Relaxed structures: P-62m Pd2Si(10-10) on F-43m BN(110)

2 cells of Pd2Si(10-10) on 5 of BN(110), with [0001] along [001]; the film is strained by +3.4% and −1.3% in the plane and −1.1% along its normal. The learned potential PET-MAD placed the film on the substrate, for up to three pairs of terminations. DFT then relaxed up to 6 Å on each side of the interface, with the rest of the substrate held and the rest of the film rigid, and the same atoms of each slab alone.

The strained slab of P-62m Pd2Si(10-10) alone (36 Pd and 18 Si atoms), relaxed in r2SCAN+rVV10:
54
Lattice="0 3.6106 0 -12.7653 0 0 0 0 28.8" pbc="T T F"
Pd -6.42 1.53 6.869
Pd -2.58 3.345 7.21
Si -10.291 1.533 7.29
Si -4.12 1.54 7.298
Pd -0.232 1.534 7.495
Pd -8.584 3.334 7.465
Pd -11.226 3.341 8.568
Pd -5.135 3.347 8.714
Si -0.853 3.337 8.886
Si -7.064 1.594 9.05
Pd -2.818 1.542 9.39
Pd -9.347 1.536 9.536
Pd -11.996 1.542 10.759
Pd -5.519 1.543 10.861
Si -10.302 3.346 10.91
Si -3.846 3.349 10.866
Pd -7.702 3.347 10.963
Pd -1.359 3.349 11.16
Pd -9.446 1.545 12.333
Pd -3.063 1.545 12.333
Si -7.094 1.546 12.723
Si -0.711 1.546 12.723
Pd -11.55 3.352 13.059
Pd -5.168 3.352 13.059
Pd -8.361 3.352 14.23
Pd -1.978 3.352 14.23
Si -10.285 1.545 14.568
Si -3.903 1.545 14.568
Pd -12.638 1.546 14.955
Pd -6.255 1.546 14.955
Pd -8.77 1.54 16.412
Pd -2.388 1.54 16.412
Pd -10.951 3.34 16.411
Si -7.093 3.35 16.412
Pd -4.568 3.34 16.411
Si -0.71 3.35 16.412
Pd -12.647 1.541 17.877
Pd -6.264 1.541 17.877
Si -10.27 1.549 18.243
Si -3.887 1.549 18.243
Pd -8.416 3.347 18.541
Pd -2.034 3.347 18.541
Pd -11.436 3.348 19.691
Pd -5.053 3.348 19.691
Si -6.965 1.548 20.135
Si -0.582 1.548 20.135
Pd -9.363 1.543 20.483
Pd -2.981 1.543 20.483
Pd -7.59 3.352 21.571
Pd -1.207 3.352 21.571
Pd -11.746 1.545 21.939
Pd -5.363 1.545 21.939
Si -10.154 3.349 21.855
Si -3.771 3.349 21.855

The interface (55 B, 55 N, 36 Pd and 18 Si atoms), relaxed in r2SCAN+rVV10:
164
Lattice="0 3.6106 0 -12.7653 0 0 0 0 43.2" pbc="T T F"
N -11.489 2.765 6.785
N -8.936 2.765 6.785
N -6.383 2.765 6.785
N -3.83 2.765 6.785
N -1.277 2.765 6.785
B -10.213 3.421 7.004
B -7.66 3.421 7.004
B -5.107 3.421 7.004
B -2.554 3.421 7.004
B -0.001 3.421 7.004
N -10.213 0.923 8.025
N -7.66 0.923 8.025
N -5.106 0.923 8.025
N -2.553 0.923 8.025
N 0 0.923 8.025
B -11.489 1.801 8.008
B -8.936 1.801 8.008
B -6.383 1.801 8.008
B -3.83 1.801 8.008
B -1.277 1.801 8.008
N -11.489 2.706 9.332
N -8.936 2.706 9.332
N -6.383 2.706 9.332
N -3.83 2.706 9.332
N -1.277 2.706 9.332
B -10.212 3.607 9.348
B -7.659 3.607 9.348
B -5.106 3.607 9.348
B -2.553 3.607 9.348
B 0 3.607 9.348
N -10.212 0.903 10.601
N -7.659 0.903 10.601
N -5.106 0.903 10.601
N -2.553 0.903 10.601
N 0 0.903 10.601
B -11.489 1.805 10.601
B -8.936 1.805 10.601
B -6.383 1.805 10.601
B -3.83 1.805 10.601
B -1.276 1.805 10.601
B -10.212 0 11.877
B -7.659 0 11.877
B -5.106 0 11.877
B -2.553 0 11.877
B 0 0 11.877
N -11.489 2.708 11.877
N -8.936 2.708 11.877
N -6.383 2.708 11.877
N -3.83 2.708 11.877
N -1.276 2.708 11.877
N -10.212 0.903 13.154
N -7.659 0.903 13.154
N -5.106 0.903 13.154
N -2.553 0.903 13.154
N 0 0.903 13.154
B -11.489 1.805 13.154
B -8.936 1.805 13.154
B -6.383 1.805 13.154
B -3.83 1.805 13.154
B -1.276 1.805 13.154
B -10.212 0 14.43
B -7.659 0 14.43
B -5.106 0 14.43
B -2.553 0 14.43
B 0 0 14.43
N -11.489 2.708 14.43
N -8.936 2.708 14.43
N -6.383 2.708 14.43
N -3.83 2.708 14.43
N -1.276 2.708 14.43
N -10.212 0.903 15.707
N -7.659 0.903 15.707
N -5.106 0.903 15.707
N -2.553 0.903 15.707
N 0 0.903 15.707
B -11.489 1.805 15.707
B -8.936 1.805 15.707
B -6.383 1.805 15.707
B -3.83 1.805 15.707
B -1.276 1.805 15.707
N -11.486 2.707 16.977
N -8.935 2.702 16.981
N -6.38 2.702 16.979
N -3.833 2.706 16.982
N -1.278 2.71 16.973
B -10.21 3.602 16.964
B -7.654 3.601 16.98
B -5.107 3.605 16.987
B -2.559 3.608 16.973
B 0 3.604 16.967
N -10.217 0.923 18.278
N -7.644 0.907 18.285
N -5.1 0.897 18.278
N -2.566 0.923 18.258
N 0.001 0.93 18.273
B -11.493 1.806 18.289
B -8.919 1.778 18.293
B -6.366 1.791 18.283
B -3.843 1.8 18.272
B -1.288 1.794 18.28
B -10.221 3.456 19.323
B -0.001 3.48 19.348
N -1.268 2.781 19.448
B -7.636 3.485 19.425
B -2.549 3.537 19.405
N -6.37 2.696 19.514
N -3.821 2.715 19.534
N -11.494 2.763 19.524
N -8.948 2.771 19.471
B -5.138 3.541 19.52
Si -3.581 1.754 21.272
Pd -1.758 0.024 21.401
Pd -5.959 1.372 21.36
Pd -8.42 3.459 21.517
Pd -12.221 1.722 21.942
Si -9.923 1.611 22.015
Pd -4.191 3.438 22.899
Si -6.535 3.485 23.267
Si -0.295 3.541 23.418
Pd -1.997 1.741 23.455
Pd -10.517 3.466 23.546
Pd -8.16 1.66 23.581
Pd -5.619 1.699 24.753
Pd -12.168 1.706 24.877
Si -9.787 1.682 25.326
Si -3.377 1.754 25.308
Pd -1.472 3.524 25.593
Pd -7.608 3.501 25.698
Pd -11.001 3.516 26.76
Pd -4.618 3.516 26.76
Si -6.543 1.708 27.098
Si -0.161 1.708 27.098
Pd -8.896 1.709 27.485
Pd -2.513 1.709 27.485
Pd -11.411 1.703 28.942
Pd -5.028 1.703 28.942
Si -9.733 3.513 28.942
Pd -7.209 3.503 28.942
Si -3.351 3.513 28.942
Pd -0.826 3.503 28.942
Pd -8.895 1.708 30.398
Pd -2.512 1.708 30.398
Si -6.543 1.709 30.788
Si -0.161 1.709 30.788
Pd -10.999 3.515 31.125
Pd -4.617 3.515 31.125
Pd -7.768 3.513 32.229
Pd -1.385 3.513 32.229
Si -9.776 1.715 32.588
Si -3.394 1.715 32.588
Pd -12.101 1.709 33.014
Pd -5.718 1.709 33.014
Pd -8.226 1.708 34.341
Pd -1.843 1.708 34.341
Pd -10.48 3.515 34.494
Si -6.581 3.515 34.522
Pd -4.097 3.515 34.494
Si -0.198 3.515 34.522
Pd -12.19 1.711 35.946
Pd -5.807 1.711 35.946
Si -9.811 1.71 36.188
Si -3.428 1.71 36.188
Pd -8.258 3.515 36.417
Pd -1.876 3.515 36.417

The strained slab of P-62m Pd2Si(10-10) alone (36 Pd and 18 Si atoms), relaxed in r2SCAN+rVV10:
54
Lattice="0 3.6106 0 -12.7653 0 0 0 0 28" pbc="T T F"
Pd -8.322 3.587 6.519
Pd -1.938 3.587 6.519
Si -9.886 1.782 6.763
Si -3.503 1.781 6.763
Pd -12.25 1.781 6.978
Pd -5.867 1.781 6.978
Pd -10.534 3.586 8.429
Si -6.647 3.586 8.401
Pd -4.151 3.586 8.426
Si -0.265 3.586 8.402
Pd -8.299 1.781 8.597
Pd -1.917 1.781 8.598
Pd -12.14 1.782 9.907
Pd -5.758 1.782 9.907
Si -9.823 1.785 10.365
Si -3.441 1.787 10.366
Pd -7.79 3.586 10.706
Pd -1.405 3.586 10.707
Pd -11.055 3.587 11.818
Pd -4.672 3.587 11.818
Si -6.597 1.78 12.156
Si -0.214 1.78 12.156
Pd -8.95 1.781 12.543
Pd -2.567 1.781 12.543
Pd -11.464 1.775 14
Pd -5.082 1.775 14
Si -9.787 3.585 14
Pd -7.262 3.575 13.999
Si -3.404 3.585 14
Pd -0.879 3.575 13.999
Pd -8.948 1.78 15.456
Pd -2.566 1.78 15.456
Si -6.597 1.781 15.846
Si -0.214 1.781 15.846
Pd -11.053 3.587 16.183
Pd -4.67 3.587 16.183
Pd -7.822 3.585 17.287
Pd -1.439 3.585 17.287
Si -9.83 1.787 17.646
Si -3.447 1.787 17.646
Pd -12.154 1.781 18.072
Pd -5.771 1.781 18.072
Pd -8.279 1.78 19.399
Pd -1.897 1.78 19.399
Pd -10.533 3.587 19.552
Si -6.634 3.587 19.58
Pd -4.15 3.587 19.552
Si -0.251 3.587 19.58
Pd -12.243 1.783 21.004
Pd -5.86 1.783 21.004
Si -9.864 1.782 21.246
Si -3.482 1.782 21.246
Pd -8.312 3.587 21.475
Pd -1.929 3.587 21.475

The interface (55 B, 55 N, 36 Pd and 18 Si atoms), relaxed in r2SCAN+rVV10:
164
Lattice="0 3.6106 0 -12.7653 0 0 0 0 43.2" pbc="T T F"
N -11.489 2.765 6.699
N -8.936 2.765 6.699
N -6.383 2.765 6.699
N -3.83 2.765 6.699
N -1.277 2.765 6.699
B -10.213 3.421 6.918
B -7.66 3.421 6.918
B -5.107 3.421 6.918
B -2.554 3.421 6.918
B -0.001 3.421 6.918
N -10.213 0.923 7.94
N -7.66 0.923 7.94
N -5.106 0.923 7.94
N -2.553 0.923 7.94
N 0 0.923 7.94
B -11.489 1.801 7.922
B -8.936 1.801 7.922
B -6.383 1.801 7.922
B -3.83 1.801 7.922
B -1.277 1.801 7.922
N -11.489 2.706 9.247
N -8.936 2.706 9.247
N -6.383 2.706 9.247
N -3.83 2.706 9.247
N -1.277 2.706 9.247
B -10.212 3.607 9.263
B -7.659 3.607 9.263
B -5.106 3.607 9.263
B -2.553 3.607 9.263
B 0 3.607 9.263
N -10.212 0.903 10.515
N -7.659 0.903 10.515
N -5.106 0.903 10.515
N -2.553 0.903 10.515
N 0 0.903 10.515
B -11.489 1.805 10.515
B -8.936 1.805 10.515
B -6.383 1.805 10.515
B -3.83 1.805 10.515
B -1.276 1.805 10.515
B -10.212 0 11.792
B -7.659 0 11.792
B -5.106 0 11.792
B -2.553 0 11.792
B 0 0 11.792
N -11.489 2.708 11.792
N -8.936 2.708 11.792
N -6.383 2.708 11.792
N -3.83 2.708 11.792
N -1.276 2.708 11.792
N -10.212 0.903 13.068
N -7.659 0.903 13.068
N -5.106 0.903 13.068
N -2.553 0.903 13.068
N 0 0.903 13.068
B -11.489 1.805 13.068
B -8.936 1.805 13.068
B -6.383 1.805 13.068
B -3.83 1.805 13.068
B -1.276 1.805 13.068
B -10.212 0 14.345
B -7.659 0 14.345
B -5.106 0 14.345
B -2.553 0 14.345
B 0 0 14.345
N -11.489 2.708 14.345
N -8.936 2.708 14.345
N -6.383 2.708 14.345
N -3.83 2.708 14.345
N -1.276 2.708 14.345
N -10.212 0.903 15.621
N -7.659 0.903 15.621
N -5.106 0.903 15.621
N -2.553 0.903 15.621
N 0 0.903 15.621
B -11.489 1.805 15.621
B -8.936 1.805 15.621
B -6.383 1.805 15.621
B -3.83 1.805 15.621
B -1.276 1.805 15.621
B -12.764 0 16.895
B -2.544 0.003 16.894
N -11.483 2.705 16.897
N -8.933 2.699 16.891
N -6.382 2.699 16.897
N -3.829 2.712 16.885
N -1.271 2.709 16.903
B -10.208 3.601 16.895
B -7.66 3.6 16.892
B -5.106 3.6 16.878
N -12.757 0.929 18.192
N -10.214 0.888 18.189
N -7.67 0.906 18.198
N -5.095 0.915 18.188
N -2.56 0.933 18.181
B -11.475 1.795 18.185
B -8.95 1.785 18.185
B -6.393 1.775 18.204
B -3.817 1.813 18.179
B -1.281 1.806 18.216
B -5.095 3.455 19.243
B -7.676 3.483 19.334
B -0.01 3.53 19.34
N -11.492 2.708 19.445
N -8.939 2.695 19.406
N -3.824 2.741 19.417
N -6.369 2.763 19.392
N -1.29 2.798 19.399
B -10.179 3.526 19.413
B -2.564 3.564 19.376
Pd -9.27 1.406 21.242
Pd -3.144 1.447 21.216
Si -11.673 1.727 21.169
Pd -0.708 3.605 21.442
Pd -6.997 3.315 21.505
Si -5.422 1.482 21.753
Pd -10.965 3.423 22.706
Pd -4.53 3.321 22.988
Si -2.251 0.444 23.247
Si -8.69 3.499 23.19
Pd -6.788 1.562 23.689
Pd -0.156 1.637 23.657
Pd -10.066 1.59 24.757
Pd -3.71 1.548 24.895
Si -11.881 3.419 25.057
Si -5.579 3.37 25.169
Pd -1.509 3.402 25.436
Pd -7.95 3.389 25.488
Pd -12.6 1.574 26.958
Si -8.742 1.583 26.959
Pd -6.217 1.574 26.958
Si -2.359 1.583 26.959
Pd -10.419 3.384 26.959
Pd -4.037 3.384 26.959
Pd -7.903 3.389 28.414
Pd -1.521 3.389 28.414
Si -11.934 3.39 28.805
Si -5.552 3.39 28.805
Pd -10.008 1.586 29.141
Pd -3.625 1.586 29.141
Pd -6.818 1.586 30.311
Pd -0.436 1.586 30.311
Si -8.743 3.389 30.65
Si -2.361 3.389 30.65
Pd -11.096 3.39 31.037
Pd -4.713 3.39 31.037
Pd -9.374 1.584 32.413
Pd -2.991 1.584 32.413
Si -11.934 1.585 32.465
Si -5.552 1.585 32.465
Pd -7.226 3.391 32.521
Pd -0.843 3.391 32.521
Pd -11.035 3.389 33.861
Pd -4.652 3.389 33.861
Si -8.716 3.406 34.383
Si -2.334 3.406 34.383
Pd -6.703 1.585 34.706
Pd -0.32 1.585 34.706
Pd -10.148 1.581 35.802
Pd -3.766 1.581 35.802
Si -11.921 3.393 36.085
Si -5.538 3.393 36.085
Pd -7.909 3.388 36.509
Pd -1.526 3.388 36.509

The strained slab of P-62m Pd2Si(10-10) alone (36 Pd and 18 Si atoms), relaxed in r2SCAN+rVV10:
54
Lattice="0 3.6106 0 -12.7653 0 0 0 0 28.8" pbc="T T F"
Pd -7.029 3.571 6.82
Pd -0.646 3.571 6.82
Si -11.796 1.766 6.948
Si -5.413 1.765 6.948
Pd -9.281 1.766 7.232
Pd -2.898 1.766 7.232
Pd -11.046 3.571 8.309
Pd -4.664 3.571 8.309
Si -8.624 3.571 8.648
Si -2.242 3.571 8.648
Pd -6.717 1.766 9.076
Pd -0.334 1.766 9.076
Pd -10.07 1.765 10.244
Pd -3.688 1.765 10.245
Si -11.938 3.57 10.556
Si -5.555 3.57 10.556
Pd -7.926 3.57 10.915
Pd -1.543 3.57 10.914
Pd -12.612 1.759 12.386
Si -8.754 1.768 12.387
Pd -6.229 1.759 12.386
Si -2.371 1.768 12.387
Pd -10.432 3.569 12.387
Pd -4.049 3.569 12.387
Pd -7.916 3.574 13.842
Pd -1.533 3.574 13.842
Si -11.947 3.575 14.233
Si -5.564 3.575 14.233
Pd -10.02 1.771 14.569
Pd -3.638 1.771 14.569
Pd -6.83 1.771 15.739
Pd -0.448 1.771 15.739
Si -8.755 3.574 16.078
Si -2.373 3.574 16.078
Pd -11.108 3.575 16.465
Pd -4.725 3.575 16.465
Pd -9.386 1.769 17.841
Pd -3.003 1.769 17.841
Si -11.947 1.77 17.893
Si -5.564 1.77 17.893
Pd -7.238 3.576 17.949
Pd -0.855 3.576 17.949
Pd -11.047 3.574 19.289
Pd -4.664 3.574 19.289
Si -8.729 3.591 19.811
Si -2.346 3.591 19.811
Pd -6.715 1.77 20.134
Pd -0.332 1.77 20.134
Pd -10.161 1.766 21.23
Pd -3.778 1.766 21.23
Si -11.933 3.578 21.513
Si -5.551 3.578 21.513
Pd -7.921 3.573 21.937
Pd -1.538 3.573 21.937
